Relaxed structures: Pca21 HfO2(110) on Fm-3m PbS(110)

2 cells of HfO2(110) on 3 of PbS(110), with [1-10] along [1-1-2]; the film is strained by +2.2% and +0.5% in the plane and −0.7% along its normal. The learned potential PET-MAD placed the film on the substrate, for up to three pairs of terminations. DFT then relaxed up to 6 Å on each side of the interface, with the rest of the substrate held and the rest of the film rigid, and the same atoms of each slab alone.

The interface (40 Hf, 80 O, 33 Pb and 33 S atoms), relaxed in r2SCAN+rVV10:
186
Lattice="4.2033 5.9444 0 -8.4066 5.9444 0 0 0 53.76" pbc="T T F"
Pb 0.002 0.223 7.05
S -0.003 2.885 7.125
Pb -4.202 6.167 7.05
Pb 0.002 6.167 7.05
S -4.206 8.829 7.125
S -0.003 8.829 7.125
S -6.305 5.978 8.9
S -2.101 5.978 8.9
S 2.102 5.978 8.9
Pb -2.104 3.016 8.968
Pb 2.099 3.016 8.968
Pb -2.104 8.96 8.968
Pb -0.002 0.081 11.271
S 0.002 2.871 11.298
Pb -4.205 6.025 11.271
Pb -0.002 6.025 11.271
S -4.201 8.815 11.298
S 0.002 8.815 11.298
Pb -2.102 2.972 13.293
Pb 2.102 2.972 13.293
S -6.305 5.944 13.293
S -2.102 5.944 13.293
S 2.102 5.944 13.293
Pb -2.102 8.917 13.293
Pb 0 0 15.395
S -4.203 2.972 15.395
S 0 2.972 15.395
Pb -4.203 5.944 15.395
Pb 0 5.944 15.395
S -4.203 8.917 15.395
Pb -2.102 2.972 17.497
Pb 2.102 2.972 17.497
S -6.305 5.944 17.497
S -2.102 5.944 17.497
S 2.102 5.944 17.497
Pb -2.102 8.917 17.497
Pb 0 0 19.598
S -4.203 2.972 19.598
S 0 2.972 19.598
Pb -4.203 5.944 19.598
Pb 0 5.944 19.598
S -4.203 8.917 19.598
Pb -2.102 2.972 21.7
Pb 2.102 2.972 21.7
S -6.305 5.944 21.7
S -2.102 5.944 21.7
S 2.102 5.944 21.7
Pb -2.102 8.917 21.7
Pb -4.163 5.922 23.68
S -4.237 8.918 23.669
S -4.064 2.972 23.762
S -0.11 2.971 23.823
Pb 0.09 5.964 23.818
Pb 4.126 5.954 23.796
Pb -2.128 8.866 25.792
S 2.13 6.007 25.906
Pb -1.997 2.924 26.027
Pb 2.109 3.105 25.992
S -2.181 5.909 25.969
S -6.269 5.942 26.119
S -4.122 8.853 27.622
Pb -4.213 5.828 27.736
S 0.173 3.258 28.041
S -0.327 9.083 27.981
Pb -0.047 6.176 28.111
Pb -3.769 11.361 28.317
O -6.39 5.117 30.009
O -1.403 6.918 30.074
O -2.177 2.121 30.242
O 2.879 4.179 30.224
O 0.865 5.603 30.366
Hf -1.347 9.23 30.446
Hf 0.894 3.469 30.484
O -3.259 8.538 30.524
Hf -3.313 6.466 30.653
O 0.47 1.41 30.816
O -3.748 4.46 30.821
Hf 2.786 6.305 30.752
O -0.8 4.166 31.45
O -5.055 7.169 31.463
Hf -2.497 3.143 31.935
Hf -0.309 6.228 31.946
Hf -4.506 9.256 31.945
Hf -6.689 6.131 32.016
O -0.4 8.333 32.144
O 1.784 3.34 32.342
O -2.327 10.019 32.322
O -4.557 11.337 32.338
O -2.399 6.306 32.386
O 1.769 6.919 32.446
O -3.348 4.141 33.716
O -7.51 7.136 33.726
O -0.015 5.344 33.762
O -4.159 8.335 33.758
O -1.142 2.769 33.884
O -5.337 5.773 33.895
Hf -1.153 9.466 33.99
Hf 0.854 3.408 34.147
Hf 3.066 6.492 34.069
Hf -3.355 6.379 34.192
O 2.594 4.581 34.624
O -1.581 7.558 34.592
O 1.377 7.287 35.124
O -2.832 10.273 35.088
Hf -2.304 3.382 35.564
Hf -6.507 6.354 35.564
Hf -0.268 6.252 35.687
Hf -4.472 9.224 35.687
O -2.379 5.49 35.82
O -6.582 8.462 35.82
O -0.213 0.566 35.919
O -4.416 3.538 35.919
O -0.201 4.115 35.952
O -4.404 7.087 35.952
O -1.132 7.252 37.34
O -5.335 10.225 37.34
O -2.004 2.504 37.374
O -6.207 5.477 37.374
O 1.052 5.874 37.473
O -3.151 8.846 37.473
Hf 1.034 3.637 37.605
Hf -3.169 6.609 37.605
Hf 3.063 6.515 37.726
Hf -1.141 9.487 37.726
O 0.598 1.734 38.201
O -3.605 4.707 38.201
O -0.636 4.44 38.685
O -4.839 7.412 38.685
Hf -0.117 6.475 39.156
Hf -4.32 9.447 39.156
Hf -2.285 3.401 39.28
Hf -6.488 6.373 39.28
O -0.192 8.583 39.413
O -4.395 11.555 39.413
O 1.974 3.658 39.512
O -2.229 6.63 39.512
O 1.986 7.208 39.544
O -2.217 10.18 39.544
O -3.148 4.401 40.933
O -7.351 7.373 40.933
O 0.183 5.597 40.966
O -4.02 8.569 40.966
O -0.964 3.023 41.065
O -5.168 5.995 41.065
Hf -0.982 0.786 41.197
Hf -5.186 3.758 41.197
Hf 1.046 3.663 41.318
Hf -3.157 6.636 41.318
O 2.785 4.827 41.794
O -1.418 7.8 41.794
O 1.549 7.54 42.28
O -2.654 10.512 42.28
Hf -2.139 3.658 42.698
Hf -6.342 6.63 42.698
Hf -0.095 6.458 42.844
Hf -4.298 9.43 42.844
O -2.198 5.74 43.001
O -6.401 8.712 43.001
O -0.052 0.812 43.123
O -4.255 3.785 43.123
O -0.042 4.349 43.165
O -4.245 7.322 43.165
O -1.758 2.768 44.514
O -5.961 5.74 44.514
O -0.913 7.502 44.509
O -5.116 10.474 44.509
O 1.207 6.073 44.641
O -2.996 9.045 44.641
Hf -0.982 0.779 44.981
Hf -5.186 3.751 44.981
Hf 1.232 3.881 44.967
Hf -2.971 6.854 44.967
O 0.788 1.942 45.377
O -3.416 4.914 45.377
O -0.363 4.59 46.205
Hf 0.023 6.79 46.225
O -4.566 7.562 46.205
Hf -4.181 9.762 46.225
Hf -2.163 3.522 46.253
Hf -6.366 6.495 46.253
O 0.044 8.824 46.516
O -4.16 11.796 46.516
O -2.106 1.538 46.711
O 2.298 3.799 46.68
O -6.309 4.511 46.711
O -1.905 6.771 46.68

The strained slab of Pca21 HfO2(110) alone (40 Hf and 80 O atoms), relaxed in r2SCAN+rVV10:
120
Lattice="4.2033 5.9444 0 -8.4066 5.9444 0 0 0 30.24" pbc="T T F"
O -2.019 2.167 6.888
O 2.832 4.086 6.858
O -6.223 5.139 6.888
O -1.371 7.059 6.858
O 0.892 5.593 7.059
O -3.311 8.565 7.059
Hf 0.94 3.489 7.308
Hf 2.799 6.287 7.343
Hf -3.263 6.462 7.308
Hf -1.404 9.259 7.343
O 0.546 1.438 7.388
O -3.658 4.41 7.388
O -0.777 4.208 8.187
O -4.98 7.18 8.188
Hf -2.455 3.143 8.605
Hf -6.659 6.116 8.604
Hf -0.277 6.264 8.586
Hf -4.481 9.237 8.586
O -0.335 8.376 8.93
O -4.538 11.348 8.93
O 1.79 3.365 9.05
O -2.413 6.337 9.05
O 1.818 6.939 9.061
O -2.385 9.911 9.061
O -3.319 4.185 10.398
O 0.003 5.377 10.444
O -7.522 7.157 10.398
O -4.201 8.349 10.444
O -1.144 2.784 10.565
O -5.347 5.756 10.565
Hf 3.079 6.502 10.72
Hf -1.124 9.474 10.72
Hf 0.84 3.422 10.863
Hf -3.363 6.394 10.863
O 2.6 4.599 11.292
O -1.603 7.572 11.292
O 1.376 7.307 11.786
O -2.827 10.279 11.787
Hf -2.304 3.393 12.241
Hf -6.508 6.365 12.241
Hf -0.269 6.263 12.364
Hf -4.472 9.235 12.364
O -2.379 5.501 12.497
O -6.582 8.473 12.497
O -0.213 0.576 12.596
O -4.416 3.549 12.596
O -0.201 4.126 12.629
O -4.404 7.098 12.629
O -1.132 7.263 14.017
O -5.335 10.235 14.017
O -2.004 2.515 14.051
O -6.208 5.487 14.051
O 1.052 5.885 14.15
O -3.152 8.857 14.15
Hf 1.034 3.648 14.282
Hf -3.17 6.62 14.282
Hf 3.062 6.526 14.403
Hf -1.141 9.498 14.403
O 0.597 1.745 14.878
O -3.606 4.718 14.878
O -0.636 4.451 15.362
O -4.839 7.423 15.362
Hf -0.117 6.486 15.833
Hf -4.321 9.458 15.833
Hf -2.285 3.411 15.957
Hf -6.488 6.383 15.957
O -0.192 8.593 16.089
O -4.396 11.566 16.089
O 1.974 3.669 16.189
O -2.229 6.641 16.189
O 1.986 7.219 16.221
O -2.217 10.191 16.221
O -3.148 4.412 17.61
O 0.183 5.608 17.643
O -7.352 7.384 17.61
O -4.021 8.58 17.643
O -0.965 3.033 17.742
O -5.168 6.006 17.742
Hf -0.983 0.796 17.874
Hf -5.186 3.769 17.874
Hf 1.046 3.674 17.995
Hf -3.157 6.646 17.995
O 2.784 4.838 18.471
O -1.419 7.81 18.471
O 1.549 7.55 18.957
O -2.654 10.523 18.957
Hf -2.139 3.669 19.375
Hf -6.343 6.641 19.375
Hf -0.096 6.469 19.521
Hf -4.299 9.441 19.521
O -2.199 5.75 19.678
O -6.402 8.723 19.678
O -0.052 0.823 19.799
O -4.255 3.795 19.799
O -0.042 4.36 19.842
O -4.245 7.332 19.842
O -1.759 2.779 21.191
O -5.962 5.751 21.191
O -0.913 7.513 21.186
O -5.117 10.485 21.186
O 1.207 6.083 21.318
O -2.997 9.056 21.318
Hf 1.232 3.892 21.644
Hf -2.972 6.864 21.644
Hf -0.983 0.79 21.658
Hf -5.186 3.762 21.658
O 0.787 1.953 22.054
O -3.416 4.925 22.054
Hf -2.164 3.533 22.93
O -0.363 4.601 22.882
Hf -6.367 6.505 22.93
Hf 0.022 6.8 22.902
O -4.566 7.573 22.882
Hf -4.181 9.773 22.902
O 0.043 8.835 23.193
O -4.16 11.807 23.193
O -2.106 1.549 23.387
O 2.298 3.809 23.357
O -6.309 4.521 23.387
O -1.906 6.782 23.357

The interface (40 Hf, 80 O, 33 Pb and 33 S atoms), relaxed in r2SCAN+rVV10:
186
Lattice="4.2033 5.9444 0 -8.4066 5.9444 0 0 0 53.76" pbc="T T F"
Pb 0.002 0.223 6.635
Pb -4.202 6.167 6.635
Pb 0.002 6.167 6.635
S -0.003 2.885 6.71
S -4.206 8.829 6.71
S -0.003 8.829 6.71
S -6.305 5.978 8.484
S -2.101 5.978 8.484
S 2.102 5.978 8.484
Pb -2.104 3.016 8.553
Pb 2.099 3.016 8.553
Pb -2.104 8.96 8.553
Pb -0.002 0.081 10.855
S 0.002 2.871 10.883
Pb -4.205 6.025 10.855
Pb -0.002 6.025 10.855
S -4.201 8.815 10.883
S 0.002 8.815 10.883
Pb -2.102 2.972 12.878
Pb 2.102 2.972 12.878
S -6.305 5.944 12.878
S -2.102 5.944 12.878
S 2.102 5.944 12.878
Pb -2.102 8.917 12.878
Pb 0 0 14.98
S -4.203 2.972 14.98
S 0 2.972 14.98
Pb -4.203 5.944 14.98
Pb 0 5.944 14.98
S -4.203 8.917 14.98
Pb -2.102 2.972 17.081
Pb 2.102 2.972 17.081
S -6.305 5.944 17.081
S -2.102 5.944 17.081
S 2.102 5.944 17.081
Pb -2.102 8.917 17.081
Pb 0 0 19.183
S -4.203 2.972 19.183
S 0 2.972 19.183
Pb -4.203 5.944 19.183
Pb 0 5.944 19.183
S -4.203 8.917 19.183
Pb -2.102 2.972 21.285
Pb 2.102 2.972 21.285
S -6.305 5.944 21.285
S -2.102 5.944 21.285
S 2.102 5.944 21.285
Pb -2.102 8.917 21.285
S 0.001 2.969 23.272
Pb 4.192 5.938 23.293
Pb -4.198 5.983 23.372
Pb -0.077 5.952 23.369
S -4.145 8.896 23.368
S -0.109 8.921 23.367
Pb 2.05 2.96 25.423
Pb -2.194 3.046 25.54
S 2.096 5.945 25.538
S -6.337 5.961 25.511
S -1.999 5.988 25.627
Pb -1.976 8.918 25.635
Pb -0.047 0.099 27.19
S -0.057 2.905 27.317
S -4.39 9.129 27.538
S -4.05 3.094 27.561
Pb -0.137 5.513 27.625
Pb -4.359 6.385 28.045
O -6.136 7.281 29.312
O -1.963 4.983 29.394
Hf -3.264 3.375 30.026
Hf -5.38 9.413 29.956
O 3.066 5.591 30.158
O -3.428 6.989 30.215
O 0.922 7.272 30.239
O -1.053 8.798 30.249
O 1.084 3.667 30.278
Hf -7.522 6.231 30.256
O -3.216 10.196 30.312
Hf -1.398 6.757 30.357
O -4.064 4.559 31.595
O 0.025 1.447 31.66
O -1.935 3.058 31.731
O -5.052 8.581 31.729
O -0.751 5.568 31.78
Hf 2.167 6.716 31.776
O -6.17 6.011 31.87
Hf -1.915 9.745 31.857
Hf 0.128 3.661 31.997
Hf -4.167 6.677 32.076
O -2.224 7.688 32.324
O 1.787 4.874 32.576
O 0.566 7.571 33.011
O -3.641 10.506 33.029
Hf -3.083 3.622 33.48
Hf -7.384 6.606 33.548
Hf -5.282 9.503 33.625
O 1.032 2.762 33.74
Hf -1.023 6.458 33.673
O -1.033 0.829 33.841
O -5.206 3.795 33.813
O -3.151 5.767 33.757
O -1.003 4.337 33.906
O -5.168 7.368 33.889
O -2.783 2.765 35.304
O 2.293 4.541 35.271
O -6.986 5.738 35.304
O -1.91 7.513 35.271
O 0.273 6.135 35.403
O -3.93 9.107 35.403
Hf 0.255 3.898 35.535
Hf -3.948 6.87 35.535
Hf 2.284 6.776 35.656
Hf -1.919 9.748 35.656
O -0.181 1.996 36.131
O -4.384 4.968 36.131
O -1.415 4.701 36.615
O -5.618 7.673 36.615
Hf -0.896 6.736 37.087
Hf -5.099 9.708 37.087
Hf -3.063 3.662 37.211
Hf -7.267 6.634 37.211
O 3.233 5.871 37.343
O -0.971 8.844 37.343
O 1.196 3.919 37.442
O -3.008 6.892 37.442
O 1.208 7.469 37.475
O -2.996 10.441 37.475
O 0.277 1.69 38.864
O -3.927 4.662 38.864
O -0.596 5.858 38.897
O -4.799 8.831 38.897
O -1.743 3.284 38.996
O -5.947 6.256 38.996
Hf 2.442 6.991 39.128
Hf -1.761 9.963 39.128
Hf 0.268 3.925 39.249
Hf -3.936 6.897 39.249
O 2.006 5.088 39.724
O -2.197 8.06 39.724
O 0.772 7.794 40.208
O -3.431 10.766 40.208
Hf -2.912 3.885 40.679
Hf -7.115 6.857 40.679
Hf -0.876 6.754 40.803
Hf -5.08 9.726 40.803
O 1.216 3.02 40.935
O -2.987 5.992 40.935
O -0.821 1.068 41.035
O -5.024 4.04 41.035
O -0.809 4.617 41.067
O -5.012 7.59 41.067
O -2.588 3.029 42.504
O 2.431 4.771 42.452
O -6.792 6.001 42.504
O -1.773 7.743 42.452
O 0.442 6.402 42.574
O -3.761 9.374 42.574
Hf 0.397 4.138 42.714
Hf -3.806 7.11 42.714
Hf 2.45 7.084 42.809
Hf -1.753 10.056 42.809
O -0.004 2.274 43.394
O -4.207 5.246 43.394
O -1.257 4.979 43.824
O -5.461 7.952 43.824
Hf -0.743 7.014 44.232
Hf -4.947 9.986 44.232
O 3.387 6.132 44.486
O -0.817 9.105 44.486
Hf -2.834 3.909 44.58
Hf -7.038 6.881 44.58
O 1.319 4.304 44.652
O -2.884 7.276 44.652
O 1.346 7.722 44.704
O -2.858 10.694 44.704
Hf -1.435 1.296 46.144
Hf -5.639 4.268 46.144
O -0.629 6.253 46.064
O -4.832 9.225 46.064
O -1.342 3.388 46.165
O -5.545 6.36 46.165
O 0.507 1.561 46.271
O -3.696 4.533 46.271
Hf 0.351 4.638 46.306
Hf -3.852 7.61 46.306
O 1.849 5.756 47.115
O -2.354 8.728 47.115

The strained slab of Pca21 HfO2(110) alone (40 Hf and 80 O atoms), relaxed in r2SCAN+rVV10:
120
Lattice="4.2033 5.9444 0 -8.4066 5.9444 0 0 0 32" pbc="T T F"
O -2.11 4.636 7.077
O -6.312 7.609 7.077
Hf -1.512 6.417 7.859
O 1.331 7.285 7.923
Hf -5.717 9.391 7.859
O -2.871 10.259 7.922
Hf -3.211 3.278 8.039
O 3.242 5.492 8.039
Hf -7.414 6.251 8.039
O -0.962 8.463 8.04
O 0.847 3.861 8.125
O -3.355 6.832 8.125
O 0.078 1.496 9.467
O -4.125 4.468 9.467
O -0.928 5.623 9.529
O -5.13 8.595 9.529
Hf 2.269 6.691 9.594
Hf -1.935 9.664 9.593
O -1.95 3.058 9.682
O -6.153 6.031 9.682
Hf 0.051 3.687 9.934
Hf -4.152 6.66 9.934
O 1.771 4.868 10.384
O -2.433 7.841 10.385
O 0.54 7.562 10.774
O -3.663 10.535 10.774
Hf -3.154 3.636 11.359
Hf -7.357 6.608 11.359
Hf -1.07 6.551 11.458
Hf -5.273 9.523 11.458
O 1.016 2.778 11.603
O -3.187 5.75 11.603
O -1.021 0.835 11.667
O -5.224 3.807 11.667
O -0.992 4.417 11.723
O -5.195 7.389 11.722
O -2.792 2.779 13.136
O 2.284 4.555 13.102
O -6.995 5.751 13.136
O -1.919 7.527 13.102
O 0.264 6.149 13.235
O -3.939 9.121 13.235
Hf 0.246 3.912 13.367
Hf -3.957 6.884 13.367
Hf 2.275 6.79 13.488
Hf -1.928 9.762 13.488
O -0.19 2.009 13.963
O -4.393 4.981 13.963
O -1.423 4.715 14.447
O -5.627 7.687 14.447
Hf -0.905 6.75 14.918
Hf -5.108 9.722 14.918
Hf -3.072 3.675 15.042
Hf -7.276 6.647 15.042
O 3.224 5.885 15.174
O -0.98 8.857 15.174
O 1.187 3.933 15.274
O -3.017 6.905 15.274
O 1.199 7.483 15.306
O -3.005 10.455 15.306
O 0.268 1.703 16.695
O -3.936 4.676 16.695
O -0.605 5.872 16.728
O -4.808 8.844 16.728
O -1.752 3.297 16.827
O -5.955 6.269 16.827
Hf 2.433 7.005 16.959
Hf -1.77 9.977 16.959
Hf 0.259 3.938 17.08
Hf -3.945 6.91 17.08
O 1.997 5.102 17.556
O -2.206 8.074 17.556
O 0.764 7.808 18.039
O -3.44 10.78 18.039
Hf -2.921 3.898 18.511
Hf -7.124 6.87 18.511
Hf -0.885 6.768 18.635
Hf -5.089 9.74 18.635
O 1.208 3.034 18.767
O -2.996 6.006 18.767
O -0.83 1.081 18.866
O -5.033 4.054 18.866
O -0.818 4.631 18.899
O -5.021 7.603 18.899
O -2.597 3.042 20.336
O 2.422 4.785 20.283
O -6.8 6.014 20.336
O -1.782 7.757 20.283
O 0.433 6.415 20.405
O -3.77 9.388 20.405
Hf 0.388 4.151 20.545
Hf -3.815 7.123 20.545
Hf 2.441 7.098 20.641
Hf -1.762 10.07 20.641
O -0.012 2.288 21.225
O -4.216 5.26 21.225
O -1.266 4.993 21.656
O -5.47 7.965 21.656
Hf -0.752 7.027 22.064
Hf -4.955 10 22.064
O 3.378 6.146 22.317
O -0.826 9.118 22.317
Hf -2.843 3.923 22.412
Hf -7.046 6.895 22.412
O 1.31 4.317 22.483
O -2.893 7.29 22.483
O 1.337 7.736 22.536
O -2.866 10.708 22.536
O -0.638 6.266 23.895
O -4.841 9.239 23.895
Hf -1.444 1.309 23.975
O -1.351 3.401 23.997
Hf -5.647 4.282 23.975
O -5.554 6.374 23.997
O 0.498 1.575 24.102
O -3.705 4.547 24.102
Hf 0.342 4.651 24.137
Hf -3.861 7.624 24.137
O 1.84 5.77 24.947
O -2.363 8.742 24.947
